Relaxed point defects in WTiHf2C4 (P2/m)

Each is one defect in a periodic cell, named by the atoms that it adds and removes. Nearby atoms may have rearranged, and its site needn't be the most stable one. Unless it was free, the lattice is the bulk crystal's, which may come from another functional.

Cu in place of one Hf atom (C36CuHf17Ti9W9), relaxed in r2SCAN:
72
Lattice="-7.3087 -3.1676 5.162 0 -9.5028 0 9.1465 -3.1676 5.2063" pbc="T T T"
C 0.817 -7.91 1.247
C -1.775 -9.5 1.323
C -1.771 -6.337 1.316
C 0.846 -4.76 1.257
C -1.757 -3.165 1.308
C 0.861 -1.58 1.259
Hf 1.837 -9.468 2.531
Ti -0.873 -1.568 2.537
Ti 4.586 -11.093 2.621
Hf -3.681 -9.532 2.638
Ti -0.962 -7.927 2.631
Hf 1.833 -6.362 2.558
Ti -0.913 -4.753 2.584
Ti 4.579 -4.742 2.632
Hf 1.848 -3.167 2.586
Hf -3.67 -3.141 2.614
C -2.633 -11.09 3.898
C 2.818 -11.074 3.92
C -0.057 -9.497 3.855
C 5.427 -9.504 3.9
C -2.692 -7.921 3.917
C 2.815 -7.921 3.909
C -0.069 -6.333 3.864
C 5.424 -6.328 3.9
C 2.806 -4.755 3.92
C -2.676 -4.739 3.917
C -0.06 -3.167 3.863
C 5.421 -3.168 3.896
W -7.239 -12.614 5.13
W 3.651 -9.495 5.139
W 3.665 -12.679 5.25
W -1.865 -12.6 5.163
Hf 0.908 -11.077 5.156
Hf 6.412 -11.092 5.228
W -7.252 -9.596 5.161
W -1.879 -9.545 5.178
Hf -4.582 -7.966 5.17
Hf 0.906 -7.917 5.159
Hf 6.417 -7.915 5.209
W -1.835 -6.347 5.23
W 3.659 -6.324 5.202
Hf 0.909 -4.753 5.175
Hf -4.563 -4.703 5.165
Hf 6.418 -4.745 5.22
Cu -4.163 -11.085 5.335
C -0.97 -11.089 6.448
C -0.976 -7.898 6.445
C -0.973 -4.768 6.441
C -3.533 -12.697 6.502
C 1.893 -12.663 6.483
C 4.499 -11.094 6.462
C -3.543 -9.473 6.507
C 1.894 -9.498 6.484
C 4.512 -7.911 6.464
C -3.584 -6.335 6.473
C 1.895 -6.339 6.483
C 4.505 -4.748 6.475
Ti -2.738 -11.086 7.746
Hf -0.022 -9.497 7.747
Ti 2.738 -7.932 7.744
Ti 2.751 -14.248 7.82
Hf 0.007 -12.668 7.772
Ti 2.726 -11.067 7.761
Hf 5.471 -9.5 7.8
Hf 0.036 -6.336 7.794
C 0.978 -14.249 9.092
C 3.537 -12.655 9.06
C 0.984 -11.062 9.096
C 3.593 -9.499 9.069
C 0.985 -7.936 9.091
C 3.547 -6.345 9.06
W 1.846 -9.48 10.313

Cu in place of one Ti atom (C36CuHf18Ti8W9), relaxed in r2SCAN:
72
Lattice="-7.3087 -3.1676 5.162 0 -9.5028 0 9.1465 -3.1676 5.2063" pbc="T T T"
W 0.008 -9.426 0.018
W -0.041 -6.34 0.054
C 0.907 -7.922 1.206
C -1.765 -9.557 1.251
C -1.749 -6.288 1.262
C 0.837 -4.742 1.291
C -1.756 -3.166 1.297
C 0.844 -1.574 1.268
Cu -0.772 -8.174 2.426
Ti -0.91 -11.058 2.586
Ti 4.573 -11.083 2.604
Hf -3.614 -9.477 2.584
Hf 1.833 -9.493 2.599
Hf -3.625 -6.345 2.598
Hf 1.784 -6.345 2.588
Ti -0.916 -4.773 2.606
Hf 1.818 -3.166 2.616
C -2.658 -11.077 3.9
C 2.81 -11.078 3.924
C -0.066 -9.537 3.916
C 5.416 -9.502 3.889
C 2.803 -7.909 3.924
C -0.085 -6.284 3.931
C 5.415 -6.332 3.879
C 2.811 -4.756 3.934
C -2.67 -4.744 3.915
C -0.067 -3.163 3.889
C 5.419 -3.157 3.887
C -2.706 -7.906 3.982
Hf -4.513 -11.073 5.148
W -1.815 -9.422 5.134
W -1.805 -6.366 5.135
W -1.778 -12.681 5.202
W 3.692 -12.649 5.215
Hf 0.932 -11.09 5.204
Hf 6.424 -11.083 5.216
W 3.671 -9.508 5.213
Hf -4.614 -7.917 5.198
Hf 0.898 -7.912 5.167
Hf 6.375 -7.903 5.181
W 9.11 -6.367 5.207
W 3.626 -6.337 5.163
Hf -4.568 -4.751 5.176
Hf 6.399 -4.756 5.177
Hf 0.94 -4.733 5.215
C -0.975 -11.099 6.447
C -3.582 -12.668 6.486
C 1.911 -12.662 6.51
C 4.526 -11.079 6.468
C -3.593 -9.493 6.494
C 1.908 -9.494 6.499
C -0.973 -7.91 6.454
C 4.512 -7.921 6.465
C -3.597 -6.33 6.498
C 1.911 -6.335 6.501
C -0.975 -4.727 6.456
C 4.518 -4.74 6.46
Ti -2.742 -11.082 7.748
Hf -0.003 -9.502 7.749
Ti -2.755 -7.915 7.749
Ti 2.774 -14.239 7.797
Hf 0.029 -12.667 7.81
Ti 2.768 -11.085 7.801
Ti 2.751 -7.922 7.79
Hf 0.007 -6.331 7.768
Hf 5.502 -6.335 7.777
C 0.993 -14.256 9.101
C 3.615 -12.664 9.053
C 0.983 -11.066 9.1
C 3.602 -9.5 9.069
C 1.001 -7.927 9.097
C 3.606 -6.328 9.06

Cu in place of one W atom (C36CuHf18Ti9W8), relaxed in r2SCAN:
72
Lattice="-7.3087 -3.1676 5.162 0 -9.5028 0 9.1465 -3.1676 5.2063" pbc="T T T"
Cu -0.006 -9.315 0.016
W -0.001 -6.391 0.016
C 0.861 -7.834 1.304
C -1.754 -6.335 1.308
C 0.859 -4.758 1.288
C -1.751 -3.169 1.303
C 0.856 -1.668 1.286
C -1.799 -9.5 1.358
Ti -0.896 -1.568 2.544
Hf -3.676 -9.505 2.596
Hf 1.802 -9.506 2.568
Ti -0.907 -7.932 2.573
Hf -3.651 -6.334 2.583
Hf 1.856 -6.319 2.629
Ti -0.884 -4.753 2.583
Ti 4.599 -4.749 2.62
Hf -3.624 -3.162 2.567
Hf 1.855 -3.191 2.623
C -2.675 -11.085 3.92
C 2.816 -11.083 3.92
C -0.07 -9.502 3.862
C 5.419 -9.505 3.889
C -2.676 -7.916 3.924
C 2.815 -7.927 3.925
C -0.065 -6.33 3.888
C 5.425 -6.332 3.889
C -2.668 -4.756 3.914
C 2.822 -4.752 3.933
C -0.063 -3.177 3.88
C 5.44 -3.168 3.899
W 3.679 -12.671 5.209
Hf -4.607 -11.103 5.168
Hf 0.913 -11.087 5.161
Hf 6.437 -11.097 5.206
W -1.838 -9.512 5.158
W 3.658 -9.509 5.174
Hf -4.58 -7.918 5.186
Hf 0.923 -7.921 5.187
Hf 6.425 -7.918 5.185
W -1.815 -6.33 5.199
W 3.684 -6.324 5.212
Hf 0.931 -4.754 5.208
Hf -4.603 -4.738 5.163
Hf 6.461 -4.733 5.202
W -1.835 -3.17 5.162
C -0.978 -11.091 6.438
C -0.969 -7.914 6.447
C 4.521 -7.923 6.448
C -0.972 -4.757 6.45
C 4.522 -4.752 6.449
C -3.595 -12.672 6.472
C 1.909 -12.665 6.49
C 4.512 -11.082 6.457
C -3.578 -9.507 6.48
C 1.908 -9.51 6.483
C -3.576 -6.333 6.482
C 1.915 -6.339 6.508
Hf -0.011 -12.652 7.749
Hf -0.011 -9.524 7.741
Ti 2.742 -14.273 7.821
Ti -2.752 -11.092 7.752
Ti 2.728 -11.084 7.787
Ti 2.754 -7.908 7.802
Hf 0.044 -6.337 7.803
Ti -2.734 -4.754 7.765
C 3.644 -6.337 9.012
C 0.98 -14.174 9.073
C 3.596 -12.67 9.067
C 0.986 -11.088 9.082
C 3.599 -9.506 9.061
C 0.995 -8.009 9.078
W 1.845 -9.431 10.351

Cu in place of one C atom (C35CuHf18Ti9W9), relaxed in r2SCAN:
72
Lattice="-7.3087 -3.1676 5.162 0 -9.5028 0 9.1465 -3.1676 5.2063" pbc="T T T"
W 0.012 -3.162 0.034
C -1.74 -9.511 1.302
Cu 0.671 -7.915 1.279
C -1.737 -6.33 1.308
C 0.858 -4.758 1.264
C -1.754 -3.167 1.297
C 0.855 -1.576 1.265
Ti -0.917 -11.072 2.597
Ti -0.902 -4.772 2.575
Hf -3.64 -3.181 2.583
Hf 1.816 -3.167 2.577
Hf 1.926 -9.581 2.697
Hf 1.935 -6.257 2.694
Ti -1.08 -7.913 2.801
C -2.676 -11.079 3.895
C 2.825 -11.109 3.934
C -0.056 -9.507 3.879
C 5.427 -9.504 3.893
C -2.704 -7.919 3.932
C 2.82 -7.918 3.938
C -0.059 -6.332 3.882
C 5.417 -6.338 3.885
C -2.681 -4.754 3.897
C 2.825 -4.727 3.935
C -0.063 -3.168 3.87
C 5.425 -3.164 3.892
Hf -4.451 -11.097 5.132
W 3.648 -3.154 5.144
Hf 0.907 -11.092 5.194
Hf 6.469 -11.082 5.215
W -1.813 -9.562 5.222
W 3.674 -9.483 5.217
Hf -4.556 -7.919 5.171
Hf 0.9 -7.921 5.184
Hf 6.386 -7.916 5.2
W 3.68 -6.375 5.222
W -1.838 -6.232 5.184
Hf 6.371 -4.759 5.195
Hf -4.57 -4.743 5.172
Hf 0.914 -4.743 5.192
W -1.821 -3.217 5.17
C -0.971 -11.075 6.449
C -0.986 -7.929 6.446
C -3.578 -12.676 6.49
C 1.913 -12.668 6.487
C 4.522 -11.087 6.454
C -3.58 -9.506 6.498
C 1.902 -9.504 6.485
C 4.518 -7.915 6.47
C -3.577 -6.327 6.482
C 1.906 -6.337 6.487
C -0.961 -4.755 6.462
C 4.509 -4.755 6.457
Hf -0.021 -12.679 7.737
Ti 2.766 -11.077 7.735
Ti -2.707 -7.916 7.738
Ti 2.767 -7.931 7.75
Hf -0.015 -6.324 7.748
Ti 2.743 -14.255 7.796
Hf 5.462 -12.675 7.758
Ti -2.729 -11.086 7.766
Hf 0.019 -9.504 7.781
Hf 5.476 -9.482 7.784
Ti -2.716 -4.758 7.757
C 1.011 -14.253 9.099
C 3.59 -12.659 9.063
C 0.965 -11.068 9.053
C 3.6 -9.503 9.059
C 0.957 -7.938 9.053
C 3.591 -6.343 9.067
W 1.809 -12.445 10.224
W 1.8 -6.563 10.236
